Relaxed structures from a DFT study of O2 adsorbed on Si-terminated hexagonal MoSi2(10-11)

They can include metastable forms and reference structures, such as a clean host or a free molecule. Learned potentials proposed many of the starting structures, and made any amorphous part.

A slab (Mo18O2Si42), relaxed in rev-vdW-DF2 with the first 27 atoms held:
62
Lattice="10.3614 0 0 -1.1248 10.3002 0 0 0 22.5" pbc="T T F"
Si 4.466 0.665 6
Si 9.451 2.389 6.018
Si 7.545 4.098 6
Si 2.169 5.822 6.018
Si 0.262 7.532 6
Si 5.248 9.255 6.018
Si 1.502 1.751 6.596
Si 4.58 5.184 6.596
Si 7.659 8.617 6.596
Si 7.383 1.099 7.139
Mo 5.476 2.832 7.148
Si 0.1 4.532 7.139
Mo 8.555 6.265 7.148
Si 3.179 7.965 7.139
Mo 1.273 9.699 7.148
Mo 9.818 0.487 7.717
Mo 2.536 3.92 7.717
Mo 5.614 7.354 7.717
Si 3.408 1.566 8.296
Mo 8.417 3.292 8.287
Si 6.487 4.999 8.296
Mo 1.134 6.726 8.287
Si -0.796 8.433 8.296
Mo 4.213 10.159 8.287
Si 0.491 2.657 8.839
Si 3.57 6.09 8.839
Si 6.649 9.524 8.839
Si 1.39 0.375 9.381
Si 6.373 2.109 9.421
Si 4.466 3.803 9.376
Si 9.443 5.549 9.423
Si 7.544 7.241 9.371
Si 2.151 8.955 9.429
Si 8.769 1.47 10.062
Si 1.485 4.914 10.075
Si 4.562 8.341 10.085
Si 4.296 0.818 10.515
Mo 5.419 5.989 10.475
Mo 8.492 9.418 10.475
Mo 2.344 2.54 10.57
Si 7.349 4.282 10.577
Si 0.075 7.71 10.591
Mo 9.748 3.635 11.147
Mo 6.711 0.185 11.166
Mo 2.507 7.048 11.213
Mo 5.281 3.033 11.606
Mo 8.339 6.49 11.604
Mo 1.057 9.911 11.617
Si 0.264 1.243 11.81
Si 3.442 4.717 11.819
Si 6.473 8.143 11.829
Si 7.679 2.405 12.216
Si 3.452 9.318 12.241
Si 0.343 5.854 12.266
Si 1.349 3.574 12.696
Si 8.767 0.009 12.845
Si 3.446 1.61 12.812
Si 6.322 5.153 12.825
Si 4.595 6.878 12.839
Si 9.375 8.61 12.83
O 1.502 2.873 14.225
O 2.91 2.312 14.28

A slab (Mo18O2Si42), relaxed in rev-vdW-DF2 with the first 27 atoms held:
62
Lattice="10.3614 0 0 -1.1248 10.3002 0 0 0 22.5" pbc="T T F"
Si 4.466 0.665 6
Si 9.451 2.389 6.018
Si 7.545 4.098 6
Si 2.169 5.822 6.018
Si 0.262 7.532 6
Si 5.248 9.255 6.018
Si 1.502 1.751 6.596
Si 4.58 5.184 6.596
Si 7.659 8.617 6.596
Si 7.383 1.099 7.139
Mo 5.476 2.832 7.148
Si 0.1 4.532 7.139
Mo 8.555 6.265 7.148
Si 3.179 7.965 7.139
Mo 1.273 9.699 7.148
Mo 9.818 0.487 7.717
Mo 2.536 3.92 7.717
Mo 5.614 7.354 7.717
Si 3.408 1.566 8.296
Mo 8.417 3.292 8.287
Si 6.487 4.999 8.296
Mo 1.134 6.726 8.287
Si -0.796 8.433 8.296
Mo 4.213 10.159 8.287
Si 0.491 2.657 8.839
Si 3.57 6.09 8.839
Si 6.649 9.524 8.839
Si 1.391 0.372 9.359
Si 6.351 2.118 9.416
Si 4.467 3.81 9.373
Si 9.443 5.541 9.431
Si 7.556 7.237 9.361
Si 2.149 8.966 9.437
Si 8.752 1.485 10.073
Si 1.48 4.908 10.075
Si 4.545 8.355 10.139
Mo 2.348 2.55 10.47
Mo 5.427 6.001 10.474
Mo 8.509 9.432 10.457
Si 4.276 0.807 10.635
Si 7.346 4.288 10.606
Si 0.08 7.711 10.592
Mo 6.729 0.208 11.138
Mo 9.781 3.626 11.176
Mo 2.526 7.025 11.221
Mo 5.263 3.051 11.614
Mo 8.33 6.501 11.622
Mo 1.019 9.936 11.589
Si 6.538 8.198 11.719
Si 0.295 1.282 11.802
Si 3.352 4.636 11.809
Si 7.665 2.413 12.227
Si 0.369 5.853 12.246
Si 3.284 9.212 12.348
Si 3.22 1.721 12.831
Si 1.451 3.399 12.837
Si 9.386 8.613 12.837
Si 7.61 10.29 12.812
Si 6.252 5.215 12.877
Si 4.394 6.72 12.905
O 3.95 9.204 13.91
O 4.804 7.933 14.036
